Relaxed structures from a DFT study of these cases:
- a 2-atom Cu cluster on bare rutile TiO2(110)
- a single Cu adatom on bare rutile TiO2(110)
- a 3-atom Cu cluster on bare rutile TiO2(110)
- a 4-atom Cu cluster on bare rutile TiO2(110)
- a 5-atom Cu cluster on bare rutile TiO2(110)
- a 6-atom Cu cluster on bare rutile TiO2(110)

They can include metastable forms and reference structures, such as a clean host or a free molecule. Learned potentials proposed many of the starting structures, and made any amorphous part.

A slab (Cu5H12O78Ti36), relaxed in PBEsol with the first 54 atoms held:
131
Lattice="10.9719 0 0 3.3121 10.4601 0 0 0 28.6" pbc="T T F"
H 0.693 0.504 2
H 3.074 2.247 2
H 5.455 3.991 2
H 7.836 5.734 2
H 10.216 7.477 2
H 12.597 9.221 2
H 6.2 1.511 2.433
O 2.484 1.582 2.391
O 4.865 3.325 2.391
H 8.581 3.255 2.433
H 10.962 4.998 2.433
O 7.245 5.068 2.391
H 2.371 6.741 2.433
O 9.626 6.812 2.391
H 4.751 8.485 2.433
O 12.007 8.555 2.391
H 7.132 10.228 2.433
O 3.415 10.298 2.391
O 6.676 0.872 3.001
O 9.057 2.615 3.001
O 11.438 4.358 3.001
O 2.846 6.102 3.001
O 5.227 7.845 3.001
O 7.608 9.588 3.001
Ti 0 0 4.27
Ti 5.486 0 4.27
O 9.032 0.152 4.27
O 4.321 1.591 4.27
Ti 2.381 1.743 4.27
Ti 7.867 1.743 4.27
O 11.413 1.895 4.27
O 6.701 3.335 4.27
Ti 4.761 3.487 4.27
Ti 10.247 3.487 4.27
O 2.821 3.639 4.27
O 9.082 5.078 4.27
Ti 1.656 5.23 4.27
Ti 7.142 5.23 4.27
O 5.202 5.382 4.27
O 11.463 6.822 4.27
Ti 4.037 6.973 4.27
Ti 9.523 6.973 4.27
O 7.583 7.125 4.27
O 2.871 8.565 4.27
Ti 6.417 8.717 4.27
Ti 11.903 8.717 4.27
O 9.964 8.869 4.27
O 5.252 10.308 4.27
O 6.676 0.872 5.538
O 9.057 2.615 5.538
O 11.438 4.358 5.538
O 2.846 6.102 5.538
O 5.227 7.845 5.538
O 7.608 9.588 5.538
O 2.418 1.727 6.302
O 4.793 3.468 6.316
O 7.165 5.205 6.316
O 9.543 6.944 6.302
O 11.94 8.702 6.296
O 3.332 10.432 6.297
Ti 1.178 0.857 7.458
O 11.026 2.438 7.543
Ti 3.573 2.609 7.459
O 2.436 4.173 7.543
Ti 5.965 4.358 7.472
O 4.82 5.914 7.539
Ti 8.355 6.11 7.458
O 7.2 7.661 7.543
Ti 10.748 7.865 7.458
O 9.572 9.408 7.543
Ti 13.107 9.589 7.502
O 8.645 0.692 7.566
O 4.745 1.019 7.574
O 7.127 2.765 7.569
Ti 11.45 4.352 7.608
O 9.51 4.509 7.574
O 11.89 6.243 7.569
O 3.302 7.988 7.591
Ti 7.62 9.582 7.608
O 5.686 9.733 7.569
Ti 6.688 0.868 7.661
Ti 9.066 2.61 7.661
Ti 2.863 6.091 7.66
Ti 5.242 7.833 7.659
O 0.049 0.014 8.801
O 2.413 1.747 8.835
O 9.522 6.954 8.835
O 11.888 8.685 8.801
O 4.786 3.48 8.873
O 7.153 5.214 8.873
O 11.468 4.327 9.545
O 7.64 9.555 9.545
O 6.681 0.888 9.554
O 9.049 2.625 9.554
O 2.914 6.031 9.55
O 5.284 7.766 9.55
Ti 2.414 1.723 10.617
Ti 9.544 6.944 10.617
O 9.079 0.101 10.745
Ti 4.793 3.466 10.657
Ti 7.164 5.202 10.657
O 2.884 8.559 10.717
Ti 11.951 8.702 10.654
Ti 3.323 10.419 10.654
O 11.515 1.885 10.922
O 11.418 6.78 10.897
O 9.954 8.777 10.921
O 5.317 10.347 10.898
O 4.356 1.62 11.007
Ti 7.885 1.733 10.974
Ti 10.282 3.51 10.951
O 2.904 3.603 11.025
O 9.056 5.061 11.005
Ti 1.678 5.154 10.95
Ti 4.079 6.93 10.968
O 7.603 7.044 11.023
Ti 6.497 8.682 10.95
Ti 8.779 10.444 10.951
O 6.712 3.332 11.05
O 5.247 5.332 11.063
O 6.823 0.671 12.114
O 9.215 2.424 12.114
O 11.462 4.338 12.071
O 2.741 6.248 12.107
O 5.131 7.999 12.107
O 7.632 9.567 12.071
Cu 10.571 1.173 12.885
Cu 12.376 7.503 12.889
Cu 10.918 9.461 12.886
Cu 4.338 9.653 12.888
Cu 13.111 9.577 13.621

A slab (Cu5H12O78Ti36), relaxed in rev-vdW-DF2 with the first 54 atoms held:
131
Lattice="10.9719 0 0 3.3121 10.4601 0 0 0 28.6" pbc="T T F"
H 0.693 0.504 2
H 3.074 2.247 2
H 5.455 3.991 2
H 7.836 5.734 2
H 10.216 7.477 2
H 12.597 9.221 2
H 6.2 1.511 2.433
O 2.484 1.582 2.391
O 4.865 3.325 2.391
H 8.581 3.255 2.433
H 10.962 4.998 2.433
O 7.245 5.068 2.391
H 2.371 6.741 2.433
O 9.626 6.812 2.391
H 4.751 8.485 2.433
O 12.007 8.555 2.391
H 7.132 10.228 2.433
O 3.415 10.298 2.391
O 6.676 0.872 3.001
O 9.057 2.615 3.001
O 11.438 4.358 3.001
O 2.846 6.102 3.001
O 5.227 7.845 3.001
O 7.608 9.588 3.001
Ti 0 0 4.27
Ti 5.486 0 4.27
O 9.032 0.152 4.27
O 4.321 1.591 4.27
Ti 2.381 1.743 4.27
Ti 7.867 1.743 4.27
O 11.413 1.895 4.27
O 6.701 3.335 4.27
Ti 4.761 3.487 4.27
Ti 10.247 3.487 4.27
O 2.821 3.639 4.27
O 9.082 5.078 4.27
Ti 1.656 5.23 4.27
Ti 7.142 5.23 4.27
O 5.202 5.382 4.27
O 11.463 6.822 4.27
Ti 4.037 6.973 4.27
Ti 9.523 6.973 4.27
O 7.583 7.125 4.27
O 2.871 8.565 4.27
Ti 6.417 8.717 4.27
Ti 11.903 8.717 4.27
O 9.964 8.869 4.27
O 5.252 10.308 4.27
O 6.676 0.872 5.538
O 9.057 2.615 5.538
O 11.438 4.358 5.538
O 2.846 6.102 5.538
O 5.227 7.845 5.538
O 7.608 9.588 5.538
O 2.409 1.734 6.313
O 4.789 3.478 6.327
O 7.158 5.212 6.327
O 9.539 6.955 6.313
O 11.932 8.708 6.31
O 3.328 10.442 6.311
Ti 1.187 0.847 7.482
Ti 3.582 2.6 7.475
Ti 5.971 4.351 7.499
Ti 8.361 6.1 7.475
Ti 10.755 7.854 7.482
Ti 13.112 9.582 7.524
O 8.639 0.699 7.592
O 4.74 1.028 7.587
O 11.022 2.443 7.574
O 7.12 2.774 7.586
O 2.432 4.181 7.571
Ti 11.454 4.347 7.642
O 9.503 4.516 7.587
O 4.814 5.922 7.571
O 11.884 6.253 7.59
O 7.194 7.668 7.571
O 3.295 7.998 7.608
O 9.569 9.414 7.573
Ti 7.623 9.577 7.642
O 5.678 9.743 7.591
Ti 6.69 0.866 7.698
Ti 9.068 2.608 7.698
Ti 2.865 6.089 7.697
Ti 5.243 7.83 7.698
O 0.039 0.014 8.844
O 11.892 8.694 8.844
O 2.414 1.754 8.867
O 4.783 3.485 8.909
O 7.15 5.219 8.909
O 9.516 6.955 8.867
O 6.673 0.899 9.595
O 9.043 2.634 9.595
O 11.46 4.338 9.583
O 2.904 6.048 9.595
O 5.272 7.782 9.595
O 7.63 9.57 9.584
Ti 2.407 1.737 10.656
Ti 4.786 3.478 10.702
Ti 7.155 5.213 10.702
Ti 9.533 6.955 10.656
Ti 11.932 8.707 10.699
Ti 3.324 10.439 10.699
O 9.069 0.114 10.816
O 2.875 8.573 10.805
O 11.415 6.794 10.933
O 5.304 10.354 10.933
Ti 7.881 1.738 11.038
O 11.499 1.893 10.952
Ti 10.273 3.518 11.006
Ti 1.669 5.173 11.007
Ti 4.065 6.949 11.034
Ti 6.481 8.697 11.007
O 9.952 8.794 10.953
Ti 8.774 10.454 11.006
O 4.347 1.629 11.057
O 6.705 3.342 11.105
O 2.892 3.615 11.067
O 9.051 5.074 11.058
O 5.237 5.347 11.114
O 7.596 7.06 11.068
O 11.455 4.347 12.137
O 7.625 9.577 12.137
O 6.81 0.685 12.182
O 9.207 2.44 12.182
O 2.733 6.253 12.181
O 5.128 8.008 12.181
Cu 10.556 1.18 13.039
Cu 12.376 7.516 13.045
Cu 10.914 9.476 13.038
Cu 4.325 9.655 13.046
Cu 13.103 9.587 13.856

A slab (Cu5H12O78Ti36), relaxed in PBEsol with the first 54 atoms held:
131
Lattice="10.9719 0 0 3.3121 10.4601 0 0 0 28.6" pbc="T T F"
H 0.693 0.504 2
H 3.074 2.247 2
H 5.455 3.991 2
H 7.836 5.734 2
H 10.216 7.477 2
H 12.597 9.221 2
H 6.2 1.511 2.433
O 2.484 1.582 2.391
O 4.865 3.325 2.391
H 8.581 3.255 2.433
H 10.962 4.998 2.433
O 7.245 5.068 2.391
H 2.371 6.741 2.433
O 9.626 6.812 2.391
H 4.751 8.485 2.433
O 12.007 8.555 2.391
H 7.132 10.228 2.433
O 3.415 10.298 2.391
O 6.676 0.872 3.001
O 9.057 2.615 3.001
O 11.438 4.358 3.001
O 2.846 6.102 3.001
O 5.227 7.845 3.001
O 7.608 9.588 3.001
Ti 0 0 4.27
Ti 5.486 0 4.27
O 9.032 0.152 4.27
O 4.321 1.591 4.27
Ti 2.381 1.743 4.27
Ti 7.867 1.743 4.27
O 11.413 1.895 4.27
O 6.701 3.335 4.27
Ti 4.761 3.487 4.27
Ti 10.247 3.487 4.27
O 2.821 3.639 4.27
O 9.082 5.078 4.27
Ti 1.656 5.23 4.27
Ti 7.142 5.23 4.27
O 5.202 5.382 4.27
O 11.463 6.822 4.27
Ti 4.037 6.973 4.27
Ti 9.523 6.973 4.27
O 7.583 7.125 4.27
O 2.871 8.565 4.27
Ti 6.417 8.717 4.27
Ti 11.903 8.717 4.27
O 9.964 8.869 4.27
O 5.252 10.308 4.27
O 6.676 0.872 5.538
O 9.057 2.615 5.538
O 11.438 4.358 5.538
O 2.846 6.102 5.538
O 5.227 7.845 5.538
O 7.608 9.588 5.538
O 2.404 1.71 6.302
O 4.806 3.47 6.295
O 7.175 5.21 6.307
O 9.543 6.944 6.312
O 11.935 8.694 6.31
O 3.343 10.435 6.316
Ti 3.632 2.599 7.423
Ti 10.733 7.793 7.437
O 8.658 0.686 7.524
Ti 1.238 0.836 7.467
O 11.028 2.429 7.533
O 2.427 4.176 7.512
Ti 6.024 4.335 7.508
O 4.815 5.929 7.538
Ti 8.336 6.045 7.515
O 9.576 9.401 7.527
Ti 13.133 9.544 7.467
Ti 6.715 0.826 7.639
O 4.754 1.03 7.589
Ti 9.099 2.576 7.622
O 7.124 2.758 7.591
Ti 11.471 4.329 7.62
O 9.511 4.505 7.586
Ti 2.886 6.063 7.645
O 11.884 6.25 7.575
O 7.197 7.671 7.555
O 3.294 7.994 7.576
O 5.679 9.742 7.586
Ti 5.261 7.809 7.654
Ti 7.642 9.559 7.656
O 2.379 1.757 8.842
O 4.713 3.527 8.803
O 7.156 5.235 8.841
O 9.551 6.996 8.854
O 11.924 8.715 8.86
O 3.331 10.441 8.866
O 6.778 0.752 9.534
O 9.124 2.535 9.531
O 11.5 4.298 9.538
O 2.876 6.053 9.54
O 5.246 7.802 9.553
O 7.666 9.543 9.55
Ti 2.41 1.706 10.618
O 6.714 3.276 10.643
Ti 4.843 3.411 10.591
Ti 9.556 6.999 10.633
Ti 11.943 8.71 10.637
Ti 3.367 10.403 10.647
Ti 7.298 5.183 10.75
O 4.319 1.568 10.847
Ti 7.95 1.682 10.856
O 9.186 5.125 10.909
Ti 12.617 5.257 10.935
O 9.104 0.093 11.033
O 11.462 1.8 11.016
Ti 10.368 3.439 10.973
O 5.291 5.306 11.02
O 11.488 6.848 10.975
Ti 4.088 6.956 10.978
O 7.668 7.062 10.975
O 2.876 8.555 11.002
Ti 6.452 8.68 11.002
O 10.054 8.835 11.047
O 5.264 10.303 10.969
Ti 8.815 10.405 10.984
O 2.87 3.535 11.064
O 6.611 1.024 12.097
O 9.037 2.664 12.08
O 11.489 4.331 12.071
O 2.921 5.978 12.102
O 5.279 7.779 12.086
O 7.641 9.568 12.078
Cu 3.519 4.167 12.862
Cu 5.856 4.907 12.921
Cu 7.919 3.889 13.034
Cu 5.867 2.486 13.069
Cu 4.837 3.77 14.698

A slab (Cu5H12O78Ti36), relaxed in rev-vdW-DF2 with the first 54 atoms held:
131
Lattice="10.9719 0 0 3.3121 10.4601 0 0 0 28.6" pbc="T T F"
H 0.693 0.504 2
H 3.074 2.247 2
H 5.455 3.991 2
H 7.836 5.734 2
H 10.216 7.477 2
H 12.597 9.221 2
H 6.2 1.511 2.433
O 2.484 1.582 2.391
O 4.865 3.325 2.391
H 8.581 3.255 2.433
H 10.962 4.998 2.433
O 7.245 5.068 2.391
H 2.371 6.741 2.433
O 9.626 6.812 2.391
H 4.751 8.485 2.433
O 12.007 8.555 2.391
H 7.132 10.228 2.433
O 3.415 10.298 2.391
O 6.676 0.872 3.001
O 9.057 2.615 3.001
O 11.438 4.358 3.001
O 2.846 6.102 3.001
O 5.227 7.845 3.001
O 7.608 9.588 3.001
Ti 0 0 4.27
Ti 5.486 0 4.27
O 9.032 0.152 4.27
O 4.321 1.591 4.27
Ti 2.381 1.743 4.27
Ti 7.867 1.743 4.27
O 11.413 1.895 4.27
O 6.701 3.335 4.27
Ti 4.761 3.487 4.27
Ti 10.247 3.487 4.27
O 2.821 3.639 4.27
O 9.082 5.078 4.27
Ti 1.656 5.23 4.27
Ti 7.142 5.23 4.27
O 5.202 5.382 4.27
O 11.463 6.822 4.27
Ti 4.037 6.973 4.27
Ti 9.523 6.973 4.27
O 7.583 7.125 4.27
O 2.871 8.565 4.27
Ti 6.417 8.717 4.27
Ti 11.903 8.717 4.27
O 9.964 8.869 4.27
O 5.252 10.308 4.27
O 6.676 0.872 5.538
O 9.057 2.615 5.538
O 11.438 4.358 5.538
O 2.846 6.102 5.538
O 5.227 7.845 5.538
O 7.608 9.588 5.538
O 2.411 1.7 6.312
O 4.811 3.462 6.308
O 7.181 5.204 6.319
O 9.548 6.934 6.322
O 11.942 8.684 6.32
O 3.35 10.424 6.325
Ti 3.61 2.626 7.444
O 8.66 0.68 7.538
Ti 1.216 0.864 7.486
O 11.032 2.422 7.545
O 2.432 4.17 7.526
Ti 6.002 4.367 7.529
Ti 8.314 6.074 7.538
Ti 10.711 7.82 7.456
O 9.579 9.396 7.542
Ti 13.112 9.573 7.487
O 4.754 1.024 7.622
O 7.126 2.754 7.62
O 9.514 4.502 7.617
O 4.819 5.923 7.552
O 11.887 6.245 7.606
O 7.2 7.666 7.572
O 3.298 7.99 7.608
O 5.682 9.738 7.621
Ti 6.7 0.845 7.672
Ti 9.083 2.596 7.653
Ti 11.458 4.347 7.652
Ti 2.873 6.082 7.678
Ti 5.246 7.829 7.692
Ti 7.628 9.576 7.698
O 4.717 3.525 8.84
O 2.379 1.756 8.877
O 7.152 5.237 8.879
O 9.549 6.997 8.887
O 11.922 8.714 8.893
O 3.331 10.441 8.899
O 6.782 0.743 9.573
O 9.134 2.519 9.566
O 11.514 4.279 9.576
O 2.891 6.033 9.579
O 5.26 7.784 9.599
O 7.676 9.527 9.598
Ti 4.849 3.404 10.633
Ti 2.42 1.696 10.66
O 6.725 3.264 10.703
Ti 9.563 6.981 10.674
Ti 11.951 8.695 10.679
Ti 3.376 10.39 10.688
Ti 7.294 5.168 10.801
O 4.334 1.555 10.89
Ti 7.959 1.668 10.908
O 9.189 5.101 10.938
Ti 10.372 3.423 11.025
Ti 1.658 5.236 10.986
O 11.497 6.829 11.01
Ti 4.096 6.937 11.034
O 7.674 7.049 11.036
O 2.887 8.538 11.041
O 5.278 10.287 11.01
Ti 8.827 10.392 11.046
O 9.112 0.079 11.088
O 11.472 1.788 11.071
O 2.884 3.526 11.121
O 5.291 5.286 11.082
Ti 6.461 8.665 11.067
O 10.06 8.82 11.106
O 9.04 2.656 12.137
O 11.492 4.319 12.135
O 6.626 1.013 12.164
O 2.922 5.969 12.167
O 5.284 7.763 12.16
O 7.648 9.562 12.154
Cu 3.499 4.13 12.99
Cu 5.868 4.922 13.046
Cu 5.869 2.465 13.199
Cu 7.956 3.914 13.165
Cu 4.82 3.758 14.855

A slab (Cu6H12O78Ti36, net moment 2 μB), relaxed in r2SCAN+rVV10 with the first 54 atoms held:
132
Lattice="10.9719 0 0 3.3121 10.4601 0 0 0 28.6" pbc="T T F"
H 0.693 0.504 2
H 3.074 2.247 2
H 5.455 3.991 2
H 7.836 5.734 2
H 10.216 7.477 2
H 12.597 9.221 2
H 6.2 1.511 2.433
O 2.484 1.582 2.391
O 4.865 3.325 2.391
H 8.581 3.255 2.433
H 10.962 4.998 2.433
O 7.245 5.068 2.391
H 2.371 6.741 2.433
O 9.626 6.812 2.391
H 4.751 8.485 2.433
O 12.007 8.555 2.391
H 7.132 10.228 2.433
O 3.415 10.298 2.391
O 6.676 0.872 3.001
O 9.057 2.615 3.001
O 11.438 4.358 3.001
O 2.846 6.102 3.001
O 5.227 7.845 3.001
O 7.608 9.588 3.001
Ti 0 0 4.27
Ti 5.486 0 4.27
O 9.032 0.152 4.27
O 4.321 1.591 4.27
Ti 2.381 1.743 4.27
Ti 7.867 1.743 4.27
O 11.413 1.895 4.27
O 6.701 3.335 4.27
Ti 4.761 3.487 4.27
Ti 10.247 3.487 4.27
O 2.821 3.639 4.27
O 9.082 5.078 4.27
Ti 1.656 5.23 4.27
Ti 7.142 5.23 4.27
O 5.202 5.382 4.27
O 11.463 6.822 4.27
Ti 4.037 6.973 4.27
Ti 9.523 6.973 4.27
O 7.583 7.125 4.27
O 2.871 8.565 4.27
Ti 6.417 8.717 4.27
Ti 11.903 8.717 4.27
O 9.964 8.869 4.27
O 5.252 10.308 4.27
O 6.676 0.872 5.538
O 9.057 2.615 5.538
O 11.438 4.358 5.538
O 2.846 6.102 5.538
O 5.227 7.845 5.538
O 7.608 9.588 5.538
O 2.407 1.735 6.306
O 4.78 3.474 6.307
O 7.156 5.212 6.303
O 9.534 6.952 6.289
O 11.928 8.706 6.283
O 3.343 10.455 6.296
Ti 10.726 7.824 7.446
Ti 13.107 9.583 7.442
Ti 1.226 0.855 7.464
Ti 3.595 2.614 7.478
O 2.427 4.184 7.55
Ti 5.971 4.345 7.478
Ti 8.344 6.085 7.469
O 8.64 0.703 7.56
O 4.744 1.024 7.566
O 11.017 2.446 7.555
Ti 9.074 2.601 7.647
O 7.128 2.765 7.574
Ti 11.453 4.339 7.632
O 9.506 4.507 7.572
O 4.809 5.933 7.56
O 11.888 6.251 7.568
O 7.187 7.676 7.56
Ti 5.239 7.826 7.647
O 3.3 7.995 7.577
O 9.566 9.418 7.554
Ti 7.628 9.573 7.632
O 5.675 9.739 7.569
Ti 6.684 0.866 7.677
Ti 2.86 6.092 7.678
O 0.028 0.004 8.837
O 7.146 5.215 8.85
O 9.531 6.962 8.81
O 11.92 8.714 8.787
O 2.401 1.739 8.864
O 4.776 3.48 8.861
O 6.661 0.879 9.572
O 9.068 2.608 9.575
O 11.48 4.327 9.557
O 2.875 6.046 9.573
O 5.253 7.82 9.574
O 7.618 9.599 9.557
Ti 9.564 6.976 10.615
Ti 11.974 8.742 10.577
Ti 3.34 10.456 10.62
Ti 2.398 1.732 10.655
Ti 4.797 3.489 10.665
Ti 7.119 5.188 10.651
O 9.099 0.129 10.917
Ti 1.652 5.109 10.925
O 11.484 6.859 10.87
O 2.896 8.601 10.906
O 10.033 8.844 10.88
Ti 8.706 10.458 10.927
O 4.296 1.584 11.047
Ti 7.841 1.72 11.032
O 11.468 1.863 11.012
O 6.69 3.317 11.048
Ti 10.201 3.398 10.972
O 9.066 5.085 10.978
Ti 4.032 6.922 11.033
O 7.61 7.073 10.987
Ti 6.344 8.666 10.971
O 5.264 10.337 11.005
O 2.833 3.584 11.055
O 5.207 5.342 11.056
O 6.741 0.701 12.142
O 9.065 2.578 12.112
O 11.335 4.469 12.13
O 2.725 6.184 12.142
O 5.217 7.833 12.112
O 7.707 9.425 12.13
Cu 9.966 5.721 12.91
Cu 12.247 7.249 12.922
Cu 8.485 7.733 12.907
Cu 10.63 9.45 12.916
Cu 10.355 7.559 14.289
Cu 12.285 8.976 14.456

A slab (Cu6H12O78Ti36, net moment 1.5 μB), relaxed in r2SCAN+rVV10 with the first 54 atoms held:
132
Lattice="10.9719 0 0 3.3121 10.4601 0 0 0 28.6" pbc="T T F"
H 0.693 0.504 2
H 3.074 2.247 2
H 5.455 3.991 2
H 7.836 5.734 2
H 10.216 7.477 2
H 12.597 9.221 2
H 6.2 1.511 2.433
O 2.484 1.582 2.391
O 4.865 3.325 2.391
H 8.581 3.255 2.433
H 10.962 4.998 2.433
O 7.245 5.068 2.391
H 2.371 6.741 2.433
O 9.626 6.812 2.391
H 4.751 8.485 2.433
O 12.007 8.555 2.391
H 7.132 10.228 2.433
O 3.415 10.298 2.391
O 6.676 0.872 3.001
O 9.057 2.615 3.001
O 11.438 4.358 3.001
O 2.846 6.102 3.001
O 5.227 7.845 3.001
O 7.608 9.588 3.001
Ti 0 0 4.27
Ti 5.486 0 4.27
O 9.032 0.152 4.27
O 4.321 1.591 4.27
Ti 2.381 1.743 4.27
Ti 7.867 1.743 4.27
O 11.413 1.895 4.27
O 6.701 3.335 4.27
Ti 4.761 3.487 4.27
Ti 10.247 3.487 4.27
O 2.821 3.639 4.27
O 9.082 5.078 4.27
Ti 1.656 5.23 4.27
Ti 7.142 5.23 4.27
O 5.202 5.382 4.27
O 11.463 6.822 4.27
Ti 4.037 6.973 4.27
Ti 9.523 6.973 4.27
O 7.583 7.125 4.27
O 2.871 8.565 4.27
Ti 6.417 8.717 4.27
Ti 11.903 8.717 4.27
O 9.964 8.869 4.27
O 5.252 10.308 4.27
O 6.676 0.872 5.538
O 9.057 2.615 5.538
O 11.438 4.358 5.538
O 2.846 6.102 5.538
O 5.227 7.845 5.538
O 7.608 9.588 5.538
O 2.411 1.724 6.29
O 4.787 3.463 6.29
O 7.181 5.218 6.299
O 9.549 6.953 6.304
O 11.929 8.697 6.304
O 3.327 10.43 6.299
O 8.643 0.691 7.547
Ti 1.225 0.853 7.45
O 11.025 2.443 7.532
Ti 3.588 2.609 7.48
O 2.431 4.183 7.545
Ti 5.975 4.331 7.451
O 4.807 5.924 7.531
Ti 8.352 6.104 7.472
O 7.196 7.666 7.546
Ti 10.733 7.834 7.477
O 9.576 9.408 7.53
Ti 13.102 9.582 7.472
O 4.745 1.023 7.592
O 7.131 2.767 7.586
Ti 11.444 4.341 7.578
O 9.508 4.509 7.579
Ti 2.869 6.097 7.577
O 11.888 6.25 7.557
O 3.295 7.994 7.579
O 5.674 9.735 7.585
Ti 6.692 0.852 7.652
Ti 9.082 2.597 7.653
Ti 5.245 7.823 7.653
Ti 7.631 9.574 7.652
O 10.964 0.005 8.834
O 2.361 1.735 8.8
O 4.789 3.513 8.8
O 7.152 5.249 8.834
O 9.554 6.974 8.855
O 11.906 8.697 8.855
O 6.731 0.78 9.56
O 9.117 2.564 9.563
O 11.451 4.352 9.555
O 2.859 6.094 9.554
O 5.268 7.781 9.563
O 7.689 9.516 9.56
Ti 2.435 1.694 10.624
Ti 4.805 3.428 10.624
Ti 7.201 5.207 10.62
Ti 3.328 10.405 10.62
Ti 1.672 5.221 10.741
Ti 9.594 6.976 10.664
Ti 11.892 8.659 10.664
O 4.334 1.585 10.751
O 6.759 3.351 10.834
O 2.869 3.585 10.789
O 5.231 10.267 10.834
O 9.073 0.086 11.019
Ti 7.955 1.684 10.954
O 11.44 1.793 11.046
Ti 10.229 3.478 11.028
O 9.095 5.079 10.994
O 5.303 5.333 11.046
Ti 4.063 6.998 11.028
O 7.645 7.075 11.02
O 2.878 8.561 10.994
Ti 6.46 8.623 10.955
Ti 8.854 10.397 10.962
O 11.506 6.775 11.063
O 9.997 8.835 11.132
O 6.593 1.016 12.125
O 9.063 2.593 12.105
O 5.257 7.841 12.105
O 7.506 9.72 12.125
O 11.536 4.194 12.164
O 2.984 5.966 12.163
Cu 1.341 2.265 12.93
Cu 4.591 4.643 12.93
Cu 2.969 0.509 12.982
Cu 5.772 2.561 12.982
Cu 2.171 4.54 13.254
Cu 3.555 2.649 13.708

A slab (Cu6H12O78Ti36, net moment 1.5 μB), relaxed in r2SCAN+rVV10 with the first 54 atoms held:
132
Lattice="10.9719 0 0 3.3121 10.4601 0 0 0 28.6" pbc="T T F"
H 0.693 0.504 2
H 3.074 2.247 2
H 5.455 3.991 2
H 7.836 5.734 2
H 10.216 7.477 2
H 12.597 9.221 2
H 6.2 1.511 2.433
O 2.484 1.582 2.391
O 4.865 3.325 2.391
H 8.581 3.255 2.433
H 10.962 4.998 2.433
O 7.245 5.068 2.391
H 2.371 6.741 2.433
O 9.626 6.812 2.391
H 4.751 8.485 2.433
O 12.007 8.555 2.391
H 7.132 10.228 2.433
O 3.415 10.298 2.391
O 6.676 0.872 3.001
O 9.057 2.615 3.001
O 11.438 4.358 3.001
O 2.846 6.102 3.001
O 5.227 7.845 3.001
O 7.608 9.588 3.001
Ti 0 0 4.27
Ti 5.486 0 4.27
O 9.032 0.152 4.27
O 4.321 1.591 4.27
Ti 2.381 1.743 4.27
Ti 7.867 1.743 4.27
O 11.413 1.895 4.27
O 6.701 3.335 4.27
Ti 4.761 3.487 4.27
Ti 10.247 3.487 4.27
O 2.821 3.639 4.27
O 9.082 5.078 4.27
Ti 1.656 5.23 4.27
Ti 7.142 5.23 4.27
O 5.202 5.382 4.27
O 11.463 6.822 4.27
Ti 4.037 6.973 4.27
Ti 9.523 6.973 4.27
O 7.583 7.125 4.27
O 2.871 8.565 4.27
Ti 6.417 8.717 4.27
Ti 11.903 8.717 4.27
O 9.964 8.869 4.27
O 5.252 10.308 4.27
O 6.676 0.872 5.538
O 9.057 2.615 5.538
O 11.438 4.358 5.538
O 2.846 6.102 5.538
O 5.227 7.845 5.538
O 7.608 9.588 5.538
O 2.425 1.749 6.3
O 4.777 3.473 6.312
O 7.16 5.218 6.306
O 9.531 6.953 6.301
O 11.918 8.7 6.287
O 3.333 10.447 6.281
Ti 1.218 0.869 7.421
Ti 13.103 9.572 7.447
O 11.025 2.444 7.544
Ti 3.605 2.617 7.494
Ti 5.97 4.349 7.476
O 4.811 5.928 7.547
Ti 8.341 6.085 7.473
Ti 10.728 7.833 7.457
O 8.642 0.696 7.565
O 4.738 1.027 7.577
Ti 9.068 2.605 7.645
O 7.122 2.771 7.559
O 2.428 4.18 7.565
Ti 11.453 4.348 7.604
O 9.504 4.516 7.569
O 11.881 6.253 7.572
O 7.193 7.671 7.556
Ti 5.241 7.831 7.646
O 3.292 8.003 7.578
O 9.567 9.413 7.558
Ti 7.622 9.579 7.604
O 5.677 9.746 7.558
Ti 6.69 0.865 7.672
Ti 2.864 6.09 7.673
O 0.043 0.017 8.769
O 9.525 6.961 8.838
O 11.903 8.701 8.798
O 2.392 1.735 8.857
O 4.789 3.49 8.864
O 7.143 5.214 8.859
O 6.673 0.9 9.568
O 9.047 2.635 9.558
O 11.456 4.335 9.56
O 2.899 6.054 9.568
O 5.269 7.794 9.558
O 7.618 9.577 9.56
Ti 3.312 10.437 10.544
Ti 2.419 1.748 10.643
Ti 9.532 6.958 10.622
Ti 11.919 8.701 10.618
Ti 4.822 3.508 10.674
Ti 7.112 5.185 10.667
O 9.095 0.128 10.782
O 2.892 8.599 10.774
Ti 10.265 3.579 10.934
O 11.43 6.824 10.916
Ti 6.533 8.676 10.935
O 9.981 8.805 10.928
Ti 5.466 0.022 10.986
O 4.318 1.608 11.025
Ti 7.898 1.765 10.972
O 11.47 1.856 11.001
O 2.86 3.599 11.03
O 9.071 5.099 11.01
Ti 1.694 5.172 10.986
Ti 4.091 6.965 10.971
O 7.622 7.077 11.016
O 5.255 10.343 10.996
O 6.721 3.321 11.103
O 5.218 5.373 11.109
O 6.825 0.692 12.136
O 9.188 2.481 12.128
O 11.453 4.357 12.088
O 2.74 6.268 12.136
O 5.16 7.981 12.128
O 7.632 9.575 12.089
Cu 10.616 1.355 12.888
Cu 12.575 7.668 12.945
Cu 11.124 9.635 12.94
Cu 4.515 9.678 12.889
Cu 13.267 9.698 13.83
Cu 0.725 0.508 14.753
